Relaxed crystal structures

LiAgSe (P4/nmm), relaxed in r2SCAN+D4:
{"group": "P4/nmm", "origin": 2, "cell": {"a": 4.324, "c": 6.195}, "sites": [["Ag", "2a", 0.75, 0.25, 0], ["Li", "2b", 0.75, 0.25, 0.5], ["Se", "2c", 0.25, 0.25, 0.2798]]}

LiAuSe (P4/nmm), relaxed in r2SCAN+D4:
{"group": "P4/nmm", "origin": 2, "cell": {"a": 4.309, "c": 6.143}, "sites": [["Au", "2a", 0.75, 0.25, 0], ["Li", "2b", 0.75, 0.25, 0.5], ["Se", "2c", 0.25, 0.25, 0.2856]]}

AgAuSe (Cmme), relaxed in r2SCAN+D4:
{"group": "Cmme", "cell": {"a": 7.886, "b": 7.471, "c": 4.561}, "sites": [["Ag", "4a", 0.25, 0, 0], ["Au", "4d", 0, 0, 0.5], ["Se", "4g", 0, 0.25, 0.1523]]}

AgAuSe (Fddd), relaxed in r2SCAN+D4:
{"group": "Fddd", "origin": 2, "cell": {"a": 9.151, "b": 10.414, "c": 11.423}, "sites": [["Ag", "16g", 0.125, 0.125, 0.4471], ["Au", "16c", 0, 0, 0], ["Se", "16e", 0.4145, 0.125, 0.125]]}

LiAgSe (P4/mmm), relaxed in r2SCAN+D4:
{"group": "P4/mmm", "cell": {"a": 4.294, "c": 12.677}, "sites": [["Se", "1a", 0, 0, 0], ["Ag", "4i", 0, 0.5, 0.1374], ["Se", "2h", 0.5, 0.5, 0.2747], ["Li", "4i", 0, 0.5, 0.3839], ["Se", "1b", 0, 0, 0.5]]}

LiAgSe (R-3m), relaxed in r2SCAN+D4:
{"group": "R-3m", "cell": {"a": 4.371, "c": 43.306}, "sites": [["Ag", "6c", 0, 0, 0.0658], ["Se", "6c", 0, 0, 0.1279], ["Li", "6c", 0, 0, 0.1877], ["Ag", "6c", 0, 0, 0.3151], ["Se", "6c", 0, 0, 0.3782], ["Li", "6c", 0, 0, 0.4392]]}

LiAgSe (R-3m), relaxed in r2SCAN+D4:
{"group": "R-3m", "cell": {"a": 4.437, "c": 21.277}, "sites": [["Se", "3a", 0, 0, 0], ["Se", "3b", 0, 0, 0.5], ["Li", "6c", 0, 0, 0.1242], ["Ag", "6c", 0, 0, 0.3736]]}

LiAgSe (P63/mmc), relaxed in r2SCAN+D4:
{"group": "P6_3/mmc", "cell": {"a": 4.469, "c": 6.615}, "sites": [["Li", "2a", 0, 0, 0], ["Ag", "2d", "1/3", "2/3", 0.75], ["Se", "2c", "1/3", "2/3", 0.25]]}

GaGeSe (R-3m), relaxed in r2SCAN+D4:
{"group": "R-3m", "cell": {"a": 3.866, "c": 33.604}, "sites": [["Se", "6c", 0, 0, 0.1175], ["Ga", "6c", 0, 0, 0.2484], ["Ge", "6c", 0, 0, 0.3204]]}

GaSbSe (P-3m1), relaxed in r2SCAN+rVV10:
{"group": "P-3m1", "cell": {"a": 3.894, "c": 12.932}, "sites": [["Ga", "2c", 0, 0, 0.0938], ["Se", "2d", "1/3", "2/3", 0.1782], ["Sb", "2d", "1/3", "2/3", 0.5653]]}

GaGeSe (P-3m1), relaxed in r2SCAN+D4:
{"group": "P-3m1", "cell": {"a": 3.868, "c": 22.364}, "sites": [["Ge", "2c", 0, 0, 0.0545], ["Ge", "2d", "1/3", "2/3", 0.0932], ["Ga", "2d", "1/3", "2/3", 0.2015], ["Se", "2d", "1/3", "2/3", 0.7495], ["Se", "2d", "1/3", "2/3", 0.3966], ["Ga", "2c", 0, 0, 0.4458]]}
